Relaxed structures from a DFT study of AlMe3 adsorbed on amorphous SiO2 with 2.1 OSiMe3 and 2.1 OH per nm²

They can include metastable forms and reference structures, such as a clean host or a free molecule. Learned potentials proposed many of the starting structures, and made any amorphous part.

A slab (AlC12H45O60Si32), relaxed in r2SCAN+rVV10 with the first 34 atoms held:
150
Lattice="12.0481 0 0 -0.1842 12.0409 0 0 0 35" pbc="T T F"
H 6.495 8.504 5
H 1.397 2.37 5.221
H 5.891 4.253 5.189
H 11.44 11.547 5.236
O 0.269 11.591 5.618
O 0.771 2.226 5.933
O 8.161 3.645 6.092
H 10.633 4.226 6.212
Si 6.606 3.958 6.436
Si 6.571 8.685 6.449
Si 0.771 0.764 6.654
O 7.192 10.182 6.744
H 2.94 4.14 6.884
Si 9.444 3.98 7.027
O 5.941 2.668 7.147
O 7.549 7.546 7.092
O 5.076 8.57 7.086
O 2.237 0.405 7.21
O 6.488 5.182 7.481
O 9.145 0.083 7.704
O 11.695 0.874 7.784
O 9.067 5.368 7.81
O 3.884 10.753 7.875
O 9.703 2.679 7.951
Si 7.654 6.183 7.968
Si 7.948 10.878 8
Si 3.326 0.06 8.346
Si 10.2 1.178 8.301
Si 4.285 9.267 8.312
O 8.806 9.659 8.647
O 2.967 8.441 8.835
O 6.863 11.426 9.101
O 5.329 9.28 9.562
O 2.308 11.819 9.685
Si 3.011 4.292 8.329
O 3.014 5.889 8.443
O 4.474 1.163 8.661
Si 5.365 2.517 8.67
O 4.383 3.747 8.988
O 1.805 3.587 9.154
O 7.32 6.431 9.536
Si 2.849 7.013 9.56
O 6.527 2.631 9.816
O 10.319 1.081 9.908
Si 9.203 9.478 10.215
O 1.402 6.776 10.25
O 11.729 3.236 10.543
O 10.687 10 10.5
O 4.141 7.013 10.558
Si 1.295 3.301 10.67
O 8.992 7.97 10.73
Si 7.1 11.483 10.699
O 9.04 3.165 10.791
Si 10.449 2.34 10.935
Si 4.949 8.394 10.9
Si 7.598 2.446 11.024
Si 7.644 7.096 10.966
Si 2.004 0.281 11.14
O 7.906 0.863 11.092
O 8.195 10.379 11.101
O 1.967 1.915 11.221
O 0.315 11.815 11.363
O 6.395 8.009 11.499
O 1.666 4.57 11.636
Si 1.141 6.116 11.717
O 5.84 11.244 11.679
O 3.934 9.235 11.824
Si 11.415 10.601 11.813
O 7.897 6.059 12.172
O 11.665 6.178 12.273
O 2.737 11.595 12.27
O 10.72 1.823 12.433
O 0.237 9.361 12.37
O 7.132 2.805 12.542
O 1.934 7.161 12.689
Si 3.348 10.243 12.944
O 10.345 11.246 12.876
Si 5.942 11.222 13.323
Si 1.148 8.438 13.352
H 8.029 10.417 13.441
Si 10.305 0.71 13.527
Si 8.24 6.361 13.738
O 6.222 0.691 13.84
Si 7.353 1.84 13.848
Si 11.223 6.522 13.828
O 9.699 7.055 13.807
O 7.154 10.238 13.814
O 8.747 1.005 13.864
O 2.291 9.444 13.88
O 4.569 10.645 13.905
H 7.135 8.382 14.074
O 7.157 7.452 14.386
O 0.108 7.758 14.386
O 8.277 5.056 14.633
H 1.61 11.825 14.62
O 11.443 5.225 14.717
H 7.619 4.361 14.798
O 11.17 0.846 14.863
H 4.271 6.149 14.974
H 10.839 9.766 15.098
O 7.128 2.721 15.177
H 5.419 4.859 15.288
H 1.217 2.921 15.396
H 2.158 4.387 15.7
C 4.99 5.772 15.712
C 1.431 11.87 15.695
H 4.572 0.971 15.858
H 4.42 9.118 15.955
C 10.774 10.295 16.049
H 2.089 0.743 16.061
C 1.356 3.754 16.09
Si 11.659 11.932 16.063
H 4.202 2.676 16.162
H 10.274 2.802 16.246
Al 6.248 7.237 16.167
H 1.938 11.021 16.157
Si 11.827 4.725 16.258
H 9.713 10.449 16.275
H 5.975 9.834 16.367
H 7.173 11.883 16.409
C 4.753 1.808 16.532
C 5.344 8.952 16.513
H 4.4 5.462 16.583
Si 6.564 2.186 16.691
H 9.482 4.305 16.722
C 10.388 3.711 16.841
H 11.175 9.629 16.817
H 8.626 0.894 17.049
H 1.696 3.347 17.046
H 0.818 6.857 16.99
C 7.559 0.666 17.098
H 8.459 6.143 17.101
C 0.004 6.221 17.341
C 7.814 6.989 17.348
H 8.437 7.892 17.309
H 11.137 6.82 17.37
H 4.342 1.545 17.511
H 6.482 4.498 17.561
H 5.072 8.954 17.577
C 11.626 0.67 17.737
H 0.055 1.648 17.794
H 10.481 3.429 17.891
C 6.85 3.537 17.923
H 10.585 0.776 18.044
H 7.336 0.307 18.106
H 7.902 3.654 18.181
H 0.23 5.92 18.368
H 7.521 6.867 18.397
H 0.071 0.02 18.467
H 6.305 3.299 18.841

A slab (AlC12H45O60Si32), relaxed in r2SCAN+rVV10 with the first 34 atoms held:
150
Lattice="12.0481 0 0 -0.1842 12.0409 0 0 0 35" pbc="T T F"
H 6.495 8.504 5
H 1.397 2.37 5.221
H 5.891 4.253 5.189
H 11.44 11.547 5.236
O 0.269 11.591 5.618
O 0.771 2.226 5.933
O 8.161 3.645 6.092
H 10.633 4.226 6.212
Si 6.606 3.958 6.436
Si 6.571 8.685 6.449
Si 0.771 0.764 6.654
O 7.192 10.182 6.744
H 2.94 4.14 6.884
Si 9.444 3.98 7.027
O 5.941 2.668 7.147
O 7.549 7.546 7.092
O 5.076 8.57 7.086
O 2.237 0.405 7.21
O 6.488 5.182 7.481
O 9.145 0.083 7.704
O 11.695 0.874 7.784
O 9.067 5.368 7.81
O 3.884 10.753 7.875
O 9.703 2.679 7.951
Si 7.654 6.183 7.968
Si 7.948 10.878 8
Si 3.326 0.06 8.346
Si 10.2 1.178 8.301
Si 4.285 9.267 8.312
O 8.806 9.659 8.647
O 2.967 8.441 8.835
O 6.863 11.426 9.101
O 5.329 9.28 9.562
O 2.308 11.819 9.685
Si 3.007 4.296 8.33
O 3.005 5.893 8.452
O 4.473 1.164 8.662
Si 5.363 2.519 8.67
O 4.379 3.749 8.986
O 1.8 3.597 9.159
O 7.322 6.433 9.535
Si 2.847 7.017 9.57
O 6.524 2.639 9.816
O 10.32 1.082 9.907
Si 9.203 9.479 10.214
O 1.405 6.787 10.276
O 10.687 10.007 10.485
O 11.729 3.236 10.552
O 4.141 7.018 10.565
Si 1.295 3.308 10.675
O 8.994 7.972 10.733
Si 7.101 11.482 10.699
O 9.043 3.166 10.793
Si 10.449 2.337 10.937
Si 4.951 8.397 10.903
Si 7.598 2.447 11.02
Si 7.645 7.095 10.967
Si 2.007 0.293 11.136
O 7.907 0.865 11.077
O 8.198 10.381 11.103
O 1.979 1.926 11.22
O 0.311 11.841 11.343
O 6.397 8.009 11.502
O 1.66 4.574 11.649
Si 1.138 6.121 11.739
O 5.845 11.246 11.685
O 3.935 9.242 11.825
Si 11.437 10.606 11.786
O 7.896 6.048 12.166
O 11.662 6.184 12.298
O 0.302 9.374 12.288
O 2.734 11.606 12.269
O 10.719 1.812 12.433
O 7.136 2.793 12.542
O 1.929 7.153 12.727
Si 3.348 10.254 12.942
O 10.383 11.224 12.88
Si 1.152 8.465 13.334
Si 5.941 11.218 13.329
Si 10.31 0.688 13.518
H 8.021 10.403 13.477
Si 8.239 6.332 13.735
O 6.214 0.688 13.85
O 8.739 0.946 13.821
Si 7.366 1.816 13.837
Si 11.216 6.574 13.843
O 9.68 7.062 13.804
O 7.139 10.222 13.828
O 2.292 9.46 13.882
O 4.564 10.65 13.909
H 7.104 8.329 14.079
O 7.131 7.398 14.385
O 0.061 7.858 14.354
O 8.324 5.023 14.618
H 1.556 11.762 14.696
H 7.68 4.32 14.807
O 11.481 5.339 14.804
O 11.145 0.849 14.868
H 4.293 5.981 14.923
H 2.171 3.911 14.991
H 0.864 2.724 15.137
O 7.192 2.688 15.178
H 10.784 9.778 15.237
H 5.488 4.746 15.277
C 1.401 3.518 15.661
C 5.01 5.643 15.683
C 1.371 11.812 15.77
H 4.322 8.977 15.875
H 4.595 1.039 15.963
H 2.087 0.647 16.146
Si 11.599 11.973 16.113
Si 0.243 4.873 16.182
H 1.982 6.65 16.205
Al 6.201 7.158 16.152
C 10.679 10.355 16.157
H 1.817 10.925 16.225
H 4.326 2.759 16.289
H 9.612 10.525 16.331
H 5.83 9.743 16.367
H 7.099 11.798 16.379
H 1.914 3.077 16.519
H 4.41 5.314 16.541
C 5.224 8.837 16.474
C 4.845 1.862 16.635
Si 6.677 2.149 16.705
H 8.672 0.713 16.903
H 10.376 3.518 16.921
C 1.198 6.308 16.885
C 7.599 0.567 17.042
H 8.427 6.119 17.039
H 11.044 9.726 16.974
H 0.548 7.157 17.108
C 7.773 6.945 17.328
H 8.376 7.861 17.299
C 10.977 4.313 17.369
H 4.901 8.815 17.523
H 4.463 1.613 17.629
H 10.31 5.148 17.6
C 11.569 0.83 17.725
H 0.062 1.777 17.718
H 6.632 4.418 17.667
H 1.686 6.006 17.816
C 7.124 3.475 17.913
H 8.199 3.661 17.943
H 10.531 1.035 17.989
H 7.436 0.229 18.068
H 11.389 3.944 18.309
H 7.504 6.787 18.378
H 11.996 0.214 18.522
H 6.806 3.184 18.918

A slab (AlC12H45O60Si32), relaxed in r2SCAN+rVV10 with the first 34 atoms held:
150
Lattice="12.0481 0 0 -0.1842 12.0409 0 0 0 35" pbc="T T F"
H 6.495 8.504 5
H 1.397 2.37 5.221
H 5.891 4.253 5.189
H 11.44 11.547 5.236
O 0.269 11.591 5.618
O 0.771 2.226 5.933
O 8.161 3.645 6.092
H 10.633 4.226 6.212
Si 6.606 3.958 6.436
Si 6.571 8.685 6.449
Si 0.771 0.764 6.654
O 7.192 10.182 6.744
H 2.94 4.14 6.884
Si 9.444 3.98 7.027
O 5.941 2.668 7.147
O 7.549 7.546 7.092
O 5.076 8.57 7.086
O 2.237 0.405 7.21
O 6.488 5.182 7.481
O 9.145 0.083 7.704
O 11.695 0.874 7.784
O 9.067 5.368 7.81
O 3.884 10.753 7.875
O 9.703 2.679 7.951
Si 7.654 6.183 7.968
Si 7.948 10.878 8
Si 3.326 0.06 8.346
Si 10.2 1.178 8.301
Si 4.285 9.267 8.312
O 8.806 9.659 8.647
O 2.967 8.441 8.835
O 6.863 11.426 9.101
O 5.329 9.28 9.562
O 2.308 11.819 9.685
Si 3.013 4.296 8.329
O 3.027 5.893 8.447
O 4.474 1.159 8.661
Si 5.364 2.513 8.665
O 4.379 3.74 8.991
O 1.797 3.605 9.153
O 7.327 6.449 9.527
Si 2.854 7.014 9.565
O 6.537 2.611 9.793
O 10.342 1.103 9.908
Si 9.203 9.486 10.213
O 1.413 6.77 10.266
O 10.662 10.081 10.482
O 11.737 3.265 10.574
O 4.145 7.018 10.566
Si 1.306 3.323 10.676
O 9.026 7.975 10.724
Si 7.087 11.477 10.702
O 9.032 3.159 10.812
Si 10.455 2.356 10.946
Si 4.982 8.379 10.902
Si 7.593 2.423 11.012
Si 7.689 7.078 10.965
Si 2.032 0.305 11.141
O 7.931 0.843 11.071
O 8.153 10.342 11.107
O 1.986 1.934 11.212
O 0.363 11.815 11.419
O 6.422 7.973 11.508
O 1.724 4.579 11.643
Si 1.186 6.121 11.746
O 5.832 11.272 11.712
O 3.987 9.244 11.837
Si 11.403 10.629 11.814
O 7.999 5.992 12.099
O 2.842 11.662 12.245
O 0.189 9.338 12.312
O 10.727 1.827 12.436
O 11.732 6.121 12.353
O 7.04 2.744 12.502
O 1.958 7.218 12.684
Si 3.36 10.274 12.902
O 10.329 11.268 12.87
H 7.917 10.159 13.152
Si 1.132 8.485 13.32
Si 5.979 11.211 13.353
Si 10.274 0.728 13.528
H 4.325 3.377 13.738
Si 8.365 6.141 13.691
Si 7.302 1.842 13.848
O 9.742 7.004 13.806
O 2.234 9.561 13.81
O 7.185 10.228 13.781
O 6.189 0.667 13.914
O 8.717 1.059 13.857
H 5.208 4.901 13.928
Si 11.28 6.535 13.887
O 4.58 10.59 13.96
O 8.694 4.71 14.321
H 6.942 7.794 14.326
O 0.127 7.822 14.388
C 4.639 4.135 14.461
O 7.173 6.875 14.5
H 4.383 7.561 14.459
H 8.036 4.124 14.73
O 11.128 0.851 14.87
H 3.74 4.616 14.852
O 11.576 5.328 14.884
O 7.065 2.782 15.134
C 4.165 7.827 15.5
H 10.496 9.886 15.527
H 3.127 7.523 15.681
H 0.181 10.211 15.668
Si 5.642 3.389 15.838
H 4.425 1.235 15.934
H 2.427 11.392 15.905
Al 4.424 9.731 15.955
H 4.804 7.179 16.109
C 11.26 10.367 16.144
H 1.542 3.519 16.168
Si 11.099 0.133 16.384
H 10.301 3.114 16.359
H 7.029 9.716 16.371
H 2.131 5.145 16.547
Si 11.725 5.106 16.526
H 6.377 11.353 16.46
H 6.736 5.478 16.592
H 8.483 11.811 16.554
C 4.754 1.982 16.658
C 6.159 10.302 16.675
C 2.892 10.745 16.657
C 1.376 4.395 16.798
H 1.315 0.994 16.894
C 10.347 3.971 17.034
H 9.392 4.495 16.961
H 2.098 10.084 17.018
C 9.404 0.343 17.119
H 9.077 1.384 17.148
C 6.219 4.645 17.073
H 0.318 7.43 17.126
H 11.286 9.842 17.102
H 3.867 2.351 17.181
H 10.613 7.231 17.151
C 0.358 0.953 17.415
H 5.388 1.478 17.391
C 11.561 6.744 17.397
H 3.176 11.394 17.491
H 5.365 5.058 17.615
H 0.073 1.967 17.693
H 1.533 4.098 17.838
H 6.89 4.189 17.806
H 6.093 10.236 17.768
H 10.458 3.605 18.057
H 9.203 11.998 18.143
H 0.517 0.382 18.333
H 11.586 6.601 18.481

A slab (C9H36O60Si32), relaxed in r2SCAN+rVV10 with the first 34 atoms held:
137
Lattice="12.0481 0 0 -0.1842 12.0409 0 0 0 31" pbc="T T F"
H 6.495 8.504 5
H 1.397 2.37 5.221
H 5.891 4.253 5.189
H 11.44 11.547 5.236
O 0.269 11.591 5.618
O 0.771 2.226 5.933
O 8.161 3.645 6.092
H 10.633 4.226 6.212
Si 6.606 3.958 6.436
Si 6.571 8.685 6.449
Si 0.771 0.764 6.654
O 7.192 10.182 6.744
H 2.94 4.14 6.884
Si 9.444 3.98 7.027
O 5.941 2.668 7.147
O 7.549 7.546 7.092
O 5.076 8.57 7.086
O 2.237 0.405 7.21
O 6.488 5.182 7.481
O 9.145 0.083 7.704
O 11.695 0.874 7.784
O 9.067 5.368 7.81
O 3.884 10.753 7.875
O 9.703 2.679 7.951
Si 7.654 6.183 7.968
Si 7.948 10.878 8
Si 3.326 0.06 8.346
Si 10.2 1.178 8.301
Si 4.285 9.267 8.312
O 8.806 9.659 8.647
O 2.967 8.441 8.835
O 6.863 11.426 9.101
O 5.329 9.28 9.562
O 2.308 11.819 9.685
Si 3.015 4.296 8.332
O 3.02 5.893 8.455
O 4.473 1.162 8.66
Si 5.365 2.513 8.666
O 4.385 3.744 8.99
O 1.806 3.603 9.162
O 7.318 6.439 9.528
Si 2.854 7.018 9.571
O 6.538 2.612 9.798
O 10.338 1.093 9.907
Si 9.203 9.472 10.21
O 1.413 6.782 10.277
O 10.683 10.021 10.47
O 11.739 3.255 10.568
O 4.143 7.023 10.572
Si 1.307 3.317 10.681
O 9.011 7.963 10.72
Si 7.102 11.477 10.701
O 9.044 3.163 10.791
Si 10.458 2.35 10.938
Si 4.968 8.395 10.91
Si 7.607 2.429 11.005
Si 7.668 7.079 10.965
Si 2.011 0.294 11.139
O 7.938 0.849 11.079
O 8.178 10.352 11.103
O 1.983 1.928 11.221
O 0.32 11.835 11.365
O 6.412 7.986 11.505
O 1.697 4.58 11.654
Si 1.168 6.126 11.748
O 5.848 11.266 11.698
O 3.962 9.244 11.847
Si 11.409 10.619 11.784
O 7.966 6.004 12.117
O 11.702 6.16 12.33
O 0.243 9.377 12.323
O 2.76 11.62 12.264
O 10.721 1.826 12.435
O 7.095 2.771 12.506
O 1.942 7.195 12.715
O 10.309 11.248 12.824
Si 3.359 10.268 12.946
Si 1.142 8.486 13.34
H 7.962 10.251 13.329
Si 5.948 11.222 13.344
Si 10.285 0.699 13.503
H 4.277 3.364 13.742
Si 8.308 6.237 13.706
Si 7.333 1.846 13.839
O 9.714 7.055 13.796
O 7.141 10.237 13.838
O 6.212 0.691 13.88
O 8.746 1.053 13.893
H 5.226 4.85 13.884
Si 11.244 6.563 13.864
O 2.268 9.508 13.878
O 4.565 10.657 13.934
H 6.984 7.997 14.216
C 4.64 4.117 14.446
O 8.596 4.848 14.438
O 7.131 7.071 14.442
O 0.094 7.844 14.386
H 7.942 4.193 14.728
O 11.184 0.752 14.826
H 3.768 4.643 14.846
O 11.528 5.331 14.833
O 7.081 2.784 15.128
H 10.54 9.675 15.224
H 0.475 2.654 15.749
Si 5.646 3.365 15.819
H 9.075 10.508 15.761
H 1.282 10.971 15.771
H 4.457 1.195 15.894
H 1.864 3.73 15.89
C 10.123 10.312 16.005
Si 11.08 11.894 16.233
C 0.911 3.454 16.35
Si 11.818 4.92 16.412
H 1.576 0.462 16.641
C 4.766 1.943 16.627
H 6.652 5.497 16.558
C 0.83 11.569 16.566
H 9.685 3.706 16.709
H 1.527 6.632 16.785
H 10.134 9.736 16.935
H 3.869 2.299 17.142
C 6.187 4.641 17.051
C 10.194 4.521 17.226
H 9.532 5.39 17.197
H 9.455 1.118 17.34
H 1.123 3.06 17.348
C 0.589 6.356 17.273
H -0.051 7.241 17.274
H 5.401 1.45 17.367
H 0.961 11.023 17.503
C 10.485 0.853 17.594
H 5.327 5.011 17.615
H 11.029 1.778 17.785
H 6.902 4.224 17.764
H 10.333 4.234 18.271
H 0.813 6.104 18.313
H 10.46 0.279 18.524
